Relaxed point defects in CdO2Na2 (I4/mmm)

Each is one defect in a periodic cell, named by the atoms that it adds and removes. Nearby atoms may have rearranged, and its site needn't be the most stable one. Unless it was free, the lattice is the bulk crystal's, which may come from another functional.

One Cd vacancy (Cd12Na26O26), relaxed in r2SCAN:
64
Lattice="-8.4389 1.6878 -6.6807 -1.6878 -8.4389 -6.6807 -1.6878 -8.4389 6.6807" pbc="T T T"
Na -10.14 -10.148 -9.055
Na -6.729 -6.764 -9.055
O -4.951 -8.44 -8.656
O -8.437 -1.574 -8.656
O -8.428 -8.413 -8.649
O -8.464 -5.052 -8.649
Cd -8.438 -11.797 -6.681
Cd -8.382 -8.446 -6.681
Cd -4.661 -8.438 -6.681
Cd -5.08 -5.062 -6.681
Cd -8.432 -5.006 -6.681
Cd -8.439 -1.285 -6.681
O -1.688 -8.439 -5.901
O -8.43 -11.786 -4.716
O -5.073 -11.842 -4.716
O -8.428 -8.413 -4.712
O -4.951 -8.44 -4.706
O -8.464 -5.052 -4.712
O -5.092 -5.054 -4.716
O -5.036 -1.697 -4.716
O -8.437 -1.574 -4.706
Na -10.089 -13.464 -4.323
Na -6.797 -13.516 -4.304
Na -3.414 -10.164 -4.323
Na -10.14 -10.148 -4.306
Na -6.705 -10.112 -4.304
Na -6.729 -6.764 -4.306
Na -3.414 -6.713 -4.323
Na -3.362 -3.421 -4.304
Na -6.766 -3.329 -4.304
Na -6.713 -0.037 -4.323
Na -5.102 -15.152 -2.358
Na -5.05 -11.86 -2.376
Na -8.453 -11.768 -2.376
Na -8.401 -8.476 -2.358
Na -5.086 -8.425 -2.374
Na -5.11 -5.077 -2.376
Na -8.401 -5.025 -2.358
Na -1.675 -5.041 -2.374
Na -5.018 -1.673 -2.376
Na -1.726 -1.726 -2.358
Na -1.688 -8.439 -2.196
O -3.378 -13.615 -1.975
O -6.779 -13.493 -1.965
O -6.723 -10.135 -1.965
O -3.351 -10.137 -1.969
O -3.387 -6.776 -1.969
O -6.864 -6.749 -1.975
O -3.385 -3.403 -1.965
O -6.742 -3.347 -1.965
Cd -3.376 -13.905 0
Cd -3.383 -10.183 0
Cd -6.735 -10.127 0
Cd -7.154 -6.751 0
Cd -3.433 -6.743 0
Cd -3.377 -3.392 0
O -3.378 -13.615 1.975
O -3.351 -10.137 1.969
O -3.387 -6.776 1.969
O -6.864 -6.749 1.975
Na -1.688 -8.439 2.195
Na -5.086 -8.425 2.374
Na -1.675 -5.041 2.374
O -1.688 -8.439 5.9
